Relaxed crystal structures

CsYHgTe3 (Cmcm), relaxed in r2SCAN:
{"group": "Cmcm", "cell": {"a": 4.523, "b": 17.076, "c": 11.85}, "sites": [["Cs", "4c", 0, 0.2493, 0.25], ["Y", "4a", 0, 0, 0], ["Hg", "4c", 0, 0.5435, 0.25], ["Te", "4c", 0, 0.9364, 0.25], ["Te", "8f", 0, 0.3774, 0.5439]]}

RbYHgTe3 (Cmcm), relaxed in r2SCAN:
{"group": "Cmcm", "cell": {"a": 4.502, "b": 16.339, "c": 11.82}, "sites": [["Rb", "4c", 0, 0.2461, 0.25], ["Y", "4a", 0, 0, 0], ["Hg", "4c", 0, 0.5418, 0.25], ["Te", "4c", 0, 0.93, 0.25], ["Te", "8f", 0, 0.3719, 0.5462]]}
